Relaxed structures from a DFT study of Mg on Ga's site at the As core of the 90° Shockley partial in GaAs (F-43m)

They can include metastable forms and reference structures, such as a clean host or a free molecule. Learned potentials proposed many of the starting structures, and made any amorphous part.

The defect in the dipole's cell (As288Ga287Mg, charge +1), relaxed in r2SCAN:
576
Lattice="19.6274 -19.6999 0.0151 21.968 19.6999 -0.0305 0 0 16.0337" pbc="T T T"
Ga 22.728 -15.99 0.009
As 15.677 -13.538 0.018
As 22.624 -13.536 0.006
Ga 17.99 -12.715 0.011
As 17.969 -10.251 0.009
As 10.976 -10.233 0.009
Ga 20.285 -9.435 0.005
As 20.321 -6.975 0.006
As 27.202 -6.989 0.002
Ga 22.637 -6.154 0.002
Ga 29.508 -6.198 0.02
Ga 8.602 -6.127 0.015
Ga 15.702 -6.143 0.001
As 8.51 -3.663 0.017
As 15.824 -3.684 -0.001
As 22.755 -3.694 0
As 29.566 -3.744 0.015
Ga 3.817 -2.875 0.01
Ga 18.184 -2.871 0.003
Ga 25.075 -2.866 -0.007
As 18.519 -0.425 0.002
Ga 1.117 0.421 0.007
As 21.137 2.872 -0.005
As 14.354 3.001 -0.004
Ga 23.47 3.707 -0.008
Ga 16.643 3.754 -0.002
As 30.615 6.093 0.034
As 16.712 6.187 0.007
As 23.585 6.161 -0.003
Ga 19.008 6.993 -0.002
Ga 25.92 6.969 0.002
Ga 32.958 6.982 0.023
As 12.135 9.413 -0.009
As 19.027 9.438 0.003
As 25.954 9.432 -0.002
Ga 14.433 10.209 0.029
Ga 28.283 10.25 0.01
Ga 21.327 10.262 -0.006
As 21.287 12.717 -0.011
As 28.253 12.719 -0.007
Ga 16.691 13.47 -0.008
Ga 23.591 13.538 -0.014
As 23.48 15.996 -0.024
Ga 18.858 16.791 -0.026
As 3.47 -0.419 0.06
Ga 7.897 0.424 0.069
Ga 30.553 3.596 0.102
As 14.407 12.646 0.071
Ga 31.879 -3.005 0.219
Ga 13.896 0.618 0.247
As 32.438 -0.621 0.734
Ga 11.626 0.616 1.331
As 34.746 -0.591 1.735
Ga 12.178 -6.064 1.948
As 12.235 -3.575 1.862
As 28.744 -0.506 1.947
Ga 24.317 0.426 1.932
As 10.968 2.934 1.904
As 16.985 -16.815 2.005
Ga 19.283 -15.988 2.011
As 19.169 -13.535 2.01
As 26.045 -13.501 1.99
Ga 14.444 -12.727 2.015
Ga 21.469 -12.714 2.008
As 21.437 -10.26 2.007
As 28.308 -10.255 1.992
As 14.48 -10.245 2.009
Ga 30.618 -9.503 2.004
Ga 9.822 -9.396 2.029
Ga 16.804 -9.425 2.014
Ga 23.736 -9.435 2.007
As 30.609 -7.078 2.01
As 16.845 -6.958 2.019
As 23.763 -6.985 2.006
As 9.829 -6.901 2.016
Ga 19.178 -6.151 2.012
Ga 26.066 -6.181 2.002
As 5.028 -3.678 2.023
As 19.302 -3.69 2.018
As 26.15 -3.729 1.998
Ga 28.452 -2.952 2.012
Ga 35.108 -3.009 2.006
Ga 21.638 -2.859 2.003
Ga 14.672 -2.823 1.983
As 21.96 -0.411 1.983
Ga 17.483 0.427 2.024
Ga 39.28 0.438 1.961
As 4.243 2.874 1.998
As 17.713 2.877 2.004
As 24.626 2.871 1.987
Mg 34.094 3.522 1.979
Ga 20.021 3.703 2.002
Ga 27.001 3.663 1.999
Ga 6.492 3.764 1.962
Ga 13.214 3.824 1.978
As 27.092 6.134 2.001
As 34.103 6.128 1.993
As 13.271 6.24 2.006
As 20.13 6.156 2.003
Ga 29.448 6.929 2.041
Ga 8.703 7.016 1.951
Ga 15.579 6.987 2.012
Ga 22.442 6.985 2.002
As 15.583 9.42 2.027
As 22.477 9.443 2.001
As 29.468 9.422 2.014
Ga 17.876 10.242 2.008
Ga 24.794 10.264 2.001
As 17.836 12.688 2.006
As 24.766 12.727 1.994
Ga 20.123 13.521 1.995
Ga 27.085 13.557 1.999
As 20.011 15.972 1.982
Ga 22.291 16.813 1.977
As 21.976 19.271 1.975
Ga 32.894 -6.293 2.117
Ga 7.346 -2.81 2.06
As 15.179 -0.403 2.065
Ga 4.64 0.43 2.057
As 31.589 2.705 2.147
As 32.86 -3.865 2.243
As 7.029 -0.353 2.199
Ga 30.969 0.374 2.438
As 11.757 -0.369 3.667
Ga 11.171 -2.769 3.919
As 38.101 -0.438 3.912
Ga 27.628 0.4 3.909
Ga 35.731 0.44 3.913
Ga 9.86 3.812 3.935
As 9.847 6.238 3.949
As 20.446 -16.823 4.014
Ga 22.73 -15.987 4.015
As 15.675 -13.548 4.004
As 22.617 -13.54 4.012
Ga 17.988 -12.722 4.011
Ga 24.906 -12.717 4.008
As 17.972 -10.26 4.012
As 24.864 -10.274 4.009
As 10.977 -10.245 4.038
Ga 27.159 -9.477 4
Ga 13.305 -9.392 4.004
Ga 20.287 -9.442 4.011
As 20.325 -6.983 4.011
As 27.157 -7.046 4.007
As 13.325 -6.899 3.986
Ga 29.467 -6.335 4.013
Ga 22.637 -6.156 4.009
Ga 15.68 -6.114 4.02
Ga 8.674 -6.019 4.027
As 29.456 -3.924 4.002
As 36.24 -3.764 4.027
As 22.752 -3.7 4.005
As 15.774 -3.644 4.031
As 8.695 -3.506 4.029
Ga 3.792 -2.887 4.016
Ga 18.155 -2.853 4.018
Ga 25.067 -2.879 4.001
As 3.457 -0.43 4.015
As 25.328 -0.427 3.976
Ga 1.131 0.425 3.991
Ga 20.86 0.424 4.017
As 28.108 2.824 4.043
As 35.472 2.846 4.03
As 14.291 2.883 3.965
As 21.147 2.872 4.003
As 7.577 2.993 3.987
Ga 16.588 3.695 4.005
Ga 23.482 3.702 3.996
Ga 37.762 3.685 3.998
As 16.685 6.146 4.015
As 23.597 6.163 4.001
Ga 12.14 7.023 4.007
Ga 18.988 6.965 4.007
Ga 25.932 6.979 4.002
Ga 32.961 6.965 3.983
As 12.131 9.447 4.012
As 19.016 9.416 4.007
As 25.974 9.451 4.001
Ga 14.442 10.199 4.039
Ga 21.316 10.249 4.005
Ga 28.308 10.287 4.009
As 21.278 12.704 3.999
As 28.309 12.776 3.998
Ga 16.692 13.488 4.016
Ga 23.58 13.527 3.995
As 23.462 15.983 3.984
Ga 18.859 16.815 3.98
As 18.503 -0.407 4.066
Ga 14.059 0.419 4.059
Ga 30.526 3.591 4.124
As 30.61 6.087 4.069
As 14.426 12.625 4.079
Ga 31.665 -3.041 4.245
Ga 8.054 0.608 4.262
As 31.139 -0.643 4.765
Ga 10.321 0.61 5.35
As 28.841 -0.631 5.763
As 34.776 -0.497 5.924
Ga 39.262 0.424 5.924
As 10.947 2.929 5.915
As 16.997 -16.823 6.022
Ga 19.292 -15.993 6.026
As 19.164 -13.539 6.018
As 26.045 -13.501 6.024
Ga 14.507 -12.714 6.009
Ga 21.466 -12.72 6.019
As 21.431 -10.265 6.018
As 28.309 -10.257 6.005
As 14.485 -10.241 6.005
Ga 30.611 -9.482 6.033
Ga 9.819 -9.393 6.035
Ga 16.813 -9.43 6.013
Ga 23.731 -9.443 6.012
As 30.604 -7.056 6.04
As 16.851 -6.967 6.011
As 23.753 -6.994 6.014
As 9.828 -6.901 6.033
Ga 19.183 -6.155 6.013
Ga 26.058 -6.205 6.013
Ga 12.175 -6.064 6.01
As 26.122 -3.76 6.013
As 5.006 -3.704 6.013
As 19.307 -3.697 6.011
As 12.227 -3.57 6.006
Ga 28.421 -3.033 5.988
Ga 35.079 -2.951 6.018
Ga 21.644 -2.866 6.011
Ga 7.317 -2.832 6.014
As 21.965 -0.419 6.017
Ga 4.486 0.433 6.039
Ga 24.289 0.436 6
As 4.239 2.885 6.006
As 17.695 2.868 6.013
As 24.599 2.879 6.015
Ga 13.236 3.729 5.975
Ga 20.015 3.692 6.006
Ga 26.953 3.694 6.013
Ga 34.281 3.666 6.026
Ga 6.502 3.764 6.017
As 20.126 6.149 6.01
As 34.157 6.14 5.998
As 13.259 6.171 5.996
As 27.08 6.155 6.015
Ga 8.708 7.009 5.969
Ga 15.559 6.967 6.02
Ga 22.44 6.975 6.006
Ga 29.432 6.957 6.04
As 15.578 9.405 6.04
As 22.475 9.433 6.007
As 29.461 9.44 6.022
Ga 17.874 10.224 6.011
Ga 24.792 10.251 6.004
As 17.843 12.668 6.008
As 24.758 12.713 5.998
Ga 20.123 13.526 6.001
Ga 27.075 13.536 5.996
As 20.013 15.983 5.988
Ga 22.295 16.821 5.988
As 21.989 19.28 5.962
Ga 32.9 -6.292 6.093
Ga 14.637 -2.794 6.058
As 6.781 -0.412 6.097
Ga 17.328 0.426 6.069
As 31.922 2.827 6.136
As 32.865 -3.863 6.172
As 14.931 -0.341 6.196
Ga 32.55 0.445 6.446
As 10.191 -0.398 7.673
Ga 10.828 -2.796 7.92
As 25.497 -0.423 7.938
Ga 27.896 0.416 7.897
Ga 35.929 0.386 7.874
Ga 9.875 3.781 7.932
As 20.453 -16.825 8.027
Ga 22.736 -15.988 8.028
As 15.681 -13.538 8.022
As 22.626 -13.535 8.022
Ga 17.999 -12.715 8.025
Ga 24.906 -12.674 8.017
As 10.983 -10.262 8.036
As 17.968 -10.253 8.023
As 24.88 -10.234 8.018
Ga 13.314 -9.428 8.013
Ga 20.285 -9.435 8.022
Ga 27.183 -9.435 8.009
As 20.322 -6.976 8.023
As 27.202 -6.989 8.018
As 13.353 -6.949 7.993
Ga 22.639 -6.153 8.02
Ga 29.507 -6.2 8.037
Ga 8.601 -6.126 8.036
Ga 15.7 -6.149 8.019
As 36.232 -3.8 8.004
As 8.509 -3.663 8.036
As 15.823 -3.688 8.017
As 22.758 -3.693 8.019
As 29.562 -3.744 8.03
Ga 3.818 -2.875 8.028
Ga 18.182 -2.873 8.021
Ga 25.079 -2.864 8.011
As 18.517 -0.427 8.02
As 38.233 -0.44 7.959
Ga 1.12 0.42 8.026
Ga 20.843 0.425 8.005
As 35.453 2.819 8.029
As 7.63 2.89 7.999
As 21.133 2.871 8.017
As 28.187 2.854 7.981
As 14.352 3.001 8.013
Ga 23.466 3.708 8.017
Ga 37.766 3.703 7.999
Ga 16.641 3.755 8.014
As 30.609 6.096 8.045
As 9.841 6.21 7.967
As 16.711 6.187 8.024
As 23.585 6.162 8.016
Ga 32.951 6.942 8.004
Ga 12.141 6.985 7.998
Ga 19.008 6.993 8.015
Ga 25.919 6.971 8.019
As 12.135 9.413 8.007
As 19.027 9.438 8.019
As 25.952 9.434 8.016
Ga 14.433 10.208 8.045
Ga 28.281 10.249 8.026
Ga 21.326 10.263 8.011
As 21.287 12.718 8.006
As 28.253 12.719 8.01
Ga 16.693 13.462 8.007
Ga 23.591 13.538 8.003
As 23.481 15.996 7.993
Ga 18.853 16.797 7.993
As 3.471 -0.42 8.079
Ga 7.899 0.424 8.084
Ga 30.603 3.608 8.091
As 14.406 12.644 8.087
Ga 31.875 -3.015 8.232
Ga 13.896 0.618 8.264
As 32.433 -0.626 8.737
Ga 11.625 0.616 9.347
As 34.727 -0.623 9.752
As 12.234 -3.578 9.879
Ga 24.322 0.426 9.949
As 10.967 2.935 9.92
As 16.996 -16.819 10.022
Ga 19.296 -15.984 10.027
As 19.173 -13.533 10.027
As 26.047 -13.501 10.007
Ga 14.474 -12.757 10.031
Ga 21.474 -12.712 10.025
As 14.467 -10.27 10.026
As 21.439 -10.258 10.023
As 28.309 -10.255 10.009
Ga 30.618 -9.505 10.021
Ga 9.823 -9.407 10.046
Ga 16.799 -9.441 10.031
Ga 23.739 -9.431 10.024
As 30.608 -7.08 10.027
As 16.839 -6.97 10.036
As 23.768 -6.98 10.023
As 9.83 -6.909 10.033
Ga 19.174 -6.157 10.029
Ga 26.073 -6.174 10.019
Ga 12.176 -6.068 9.964
As 5.029 -3.679 10.04
As 19.301 -3.695 10.035
As 26.164 -3.718 10.016
Ga 35.107 -3.039 10.023
Ga 21.639 -2.861 10.02
Ga 28.47 -2.932 10.031
Ga 14.67 -2.825 10
As 28.789 -0.477 9.965
As 21.963 -0.412 10
Ga 17.48 0.427 10.041
Ga 39.28 0.43 9.981
As 4.252 2.875 10.014
As 17.709 2.877 10.022
As 24.636 2.872 10.004
Ga 34.167 3.565 10.019
Ga 20.016 3.704 10.02
Ga 27.017 3.663 10.015
Ga 6.499 3.764 9.978
Ga 13.213 3.824 9.994
As 27.094 6.134 10.017
As 34.104 6.067 10.01
As 13.27 6.239 10.023
As 20.129 6.157 10.02
Ga 8.704 7.016 9.968
Ga 15.578 6.986 10.029
Ga 22.44 6.987 10.019
As 15.583 9.42 10.044
As 22.476 9.444 10.017
As 29.467 9.421 10.031
Ga 17.877 10.239 10.025
Ga 24.792 10.265 10.018
As 17.837 12.684 10.023
As 24.766 12.727 10.011
Ga 20.123 13.522 10.012
Ga 27.084 13.556 10.016
As 20.01 15.976 9.998
Ga 22.291 16.812 9.994
As 21.977 19.27 9.993
Ga 32.893 -6.3 10.133
Ga 7.346 -2.808 10.077
As 15.177 -0.405 10.082
Ga 4.644 0.43 10.073
Ga 29.447 6.93 10.057
As 7.031 -0.352 10.215
As 31.713 2.767 10.156
As 32.853 -3.871 10.259
Ga 31.038 0.393 10.472
As 11.755 -0.369 11.684
Ga 11.17 -2.769 11.935
As 38.085 -0.433 11.927
Ga 27.644 0.405 11.92
Ga 35.692 0.411 11.891
As 20.46 -16.824 12.024
Ga 22.741 -15.985 12.029
As 15.679 -13.549 12.033
As 22.62 -13.539 12.03
Ga 17.998 -12.723 12.031
Ga 24.908 -12.715 12.025
As 10.984 -10.272 12.044
As 17.971 -10.262 12.031
As 24.866 -10.272 12.026
Ga 27.16 -9.475 12.017
Ga 13.306 -9.401 12.024
Ga 20.287 -9.442 12.028
As 20.325 -6.984 12.028
As 27.159 -7.043 12.024
As 13.324 -6.907 12.002
Ga 29.469 -6.332 12.03
Ga 22.638 -6.155 12.025
Ga 15.679 -6.119 12.037
Ga 8.673 -6.019 12.04
As 29.459 -3.919 12.02
As 36.242 -3.774 12.044
As 22.756 -3.699 12.021
As 15.773 -3.648 12.047
As 8.694 -3.506 12.044
Ga 3.793 -2.888 12.032
Ga 18.154 -2.855 12.034
Ga 25.072 -2.877 12.017
As 3.461 -0.43 12.03
As 25.341 -0.424 11.989
Ga 1.136 0.424 12.007
Ga 20.859 0.424 12.031
As 28.153 2.825 12.043
As 14.289 2.883 11.982
As 21.146 2.872 12.017
As 35.427 2.851 11.993
As 7.579 2.993 12.005
Ga 16.586 3.695 12.022
Ga 23.481 3.702 12.007
Ga 37.766 3.691 11.991
Ga 9.862 3.812 11.953
As 16.684 6.146 12.032
As 9.847 6.238 11.966
As 23.598 6.163 12.016
Ga 32.953 6.928 12.035
Ga 12.14 7.022 12.024
Ga 18.987 6.965 12.024
Ga 25.933 6.981 12.019
As 12.131 9.446 12.029
As 19.016 9.416 12.025
As 25.973 9.452 12.017
Ga 21.315 10.249 12.021
Ga 28.307 10.286 12.027
As 21.278 12.704 12.015
As 28.309 12.775 12.014
Ga 16.694 13.479 12.034
Ga 23.58 13.527 12.012
As 23.463 15.983 12
Ga 18.855 16.817 11.995
As 18.502 -0.408 12.081
Ga 14.057 0.419 12.076
As 30.604 6.089 12.092
Ga 14.442 10.197 12.056
As 14.425 12.623 12.097
Ga 30.59 3.6 12.165
Ga 31.669 -3.041 12.265
Ga 8.054 0.608 12.279
As 31.153 -0.637 12.795
Ga 10.322 0.61 13.37
As 28.846 -0.626 13.78
As 34.772 -0.505 13.926
Ga 39.262 0.421 13.939
As 10.947 2.929 13.934
As 17.003 -16.824 14.016
Ga 19.296 -15.992 14.023
As 19.164 -13.539 14.039
As 26.045 -13.501 14.042
Ga 14.508 -12.714 14.043
Ga 21.466 -12.719 14.037
As 21.432 -10.265 14.035
As 28.309 -10.257 14.022
As 14.485 -10.24 14.025
Ga 30.611 -9.482 14.05
Ga 9.818 -9.393 14.041
Ga 16.813 -9.43 14.034
Ga 23.732 -9.442 14.028
As 16.852 -6.967 14.028
As 23.755 -6.993 14.031
As 9.827 -6.902 14.04
Ga 19.183 -6.155 14.03
Ga 26.059 -6.203 14.03
Ga 12.174 -6.064 14.024
As 26.125 -3.758 14.03
As 5.006 -3.704 14.03
As 19.308 -3.697 14.026
As 12.226 -3.57 14.02
Ga 28.426 -3.029 14.007
Ga 35.078 -2.956 14.029
Ga 21.644 -2.866 14.026
Ga 7.317 -2.833 14.03
As 21.966 -0.418 14.03
Ga 24.29 0.436 14.009
As 4.239 2.885 14.024
As 17.695 2.868 14.029
As 24.604 2.88 14.019
Ga 13.236 3.729 13.993
Ga 20.015 3.692 14.021
Ga 26.961 3.692 14.009
Ga 6.502 3.764 14.036
As 20.126 6.149 14.027
As 34.158 6.141 14.04
As 13.259 6.171 14.013
As 27.081 6.154 14.029
Ga 8.708 7.009 13.986
Ga 15.559 6.967 14.038
Ga 22.441 6.975 14.021
As 22.475 9.433 14.023
As 29.461 9.44 14.038
Ga 17.874 10.224 14.03
Ga 24.792 10.251 14.022
As 17.843 12.668 14.028
As 24.758 12.713 14.015
Ga 20.123 13.525 14.016
Ga 27.075 13.536 14.013
As 20.013 15.981 14.001
Ga 22.295 16.82 14.003
As 21.99 19.279 13.974
As 30.604 -7.056 14.057
Ga 32.899 -6.292 14.111
Ga 14.637 -2.794 14.073
As 6.782 -0.412 14.114
Ga 4.487 0.433 14.055
Ga 17.328 0.426 14.084
Ga 34.289 3.668 14.056
Ga 29.433 6.956 14.075
As 15.577 9.405 14.058
As 32.865 -3.864 14.193
As 14.93 -0.341 14.212
As 31.928 2.831 14.187
Ga 32.556 0.447 14.486
As 10.19 -0.398 15.691
Ga 10.829 -2.796 15.936
Ga 27.881 0.414 15.913
Ga 35.955 0.39 15.85
As 20.442 -16.824 16.039
Ga 24.904 -12.675 16.034
As 24.879 -10.234 16.034
Ga 13.315 -9.418 16.034
Ga 27.182 -9.435 16.026
As 13.355 -6.941 16.008
As 36.23 -3.792 16.023
As 38.245 -0.453 15.973
As 25.486 -0.425 15.951
Ga 20.845 0.425 16.018
As 35.517 2.787 15.981
As 7.629 2.89 16.018
As 28.152 2.852 15.987
Ga 37.771 3.695 15.987
Ga 9.874 3.781 15.951
As 9.841 6.21 15.985
Ga 12.141 6.986 16.015
